Relaxed point defects in GaAsO4 (I41md)

Each is one defect in a periodic cell, named by the atoms that it adds and removes. Nearby atoms may have rearranged, and its site needn't be the most stable one. Unless it was free, the lattice is the bulk crystal's, which may come from another functional.

One interstitial He atom (As8Ga8HeO32), relaxed in r2SCAN with the lattice free:
49
Lattice="0.0509 -6.341 -5.7692 -6.3161 0.0417 5.7792 -12.5319 -12.5786 -11.54" pbc="T T T"
O -12.554 -16.988 -14.345
As -12.603 -15.785 -12.925
He -10.8 -14.178 -12.945
O -12.48 -14.535 -11.657
As -15.689 -15.735 -11.451
O -9.362 -13.737 -11.439
O -16.892 -15.75 -10.156
O -14.46 -15.672 -10.176
O -13.729 -12.629 -10.014
O -11.338 -12.567 -10.014
As -9.376 -12.621 -10.041
O -9.328 -11.412 -8.764
O -15.707 -13.776 -8.71
Ga -9.396 -9.457 -8.672
As -12.526 -12.587 -8.583
O -6.301 -10.623 -8.593
O -13.736 -12.62 -7.295
O -11.308 -12.559 -7.294
Ga -15.665 -12.49 -7.224
O -10.547 -9.744 -7.1
O -8.174 -9.42 -7.124
As -6.247 -9.437 -7.128
O -12.65 -10.637 -5.85
Ga -12.521 -12.588 -5.787
O -6.206 -8.226 -5.843
O -15.675 -11.296 -5.677
As -9.393 -9.588 -5.709
O -3.132 -7.537 -5.677
O -10.623 -9.499 -4.436
Ga -12.57 -9.379 -4.371
O -8.197 -9.418 -4.423
As -3.085 -6.353 -4.237
O -7.443 -6.301 -4.23
O -5.048 -6.26 -4.232
O -9.457 -7.501 -2.982
O -3.044 -5.091 -2.99
Ga -9.426 -9.434 -2.924
O -12.529 -8.199 -2.79
As -6.27 -6.176 -2.819
Ga -9.428 -6.299 -1.481
O -7.482 -6.311 -1.534
O -5.065 -6.031 -1.542
O -4.349 -3.146 -1.355
O -1.959 -3.127 -1.365
O -6.34 -4.318 -0.071
Ga -6.267 -6.275 -0.031
O -9.356 -5.12 0.109
Ga -6.297 -3.105 1.435
O -6.271 -1.961 3.013
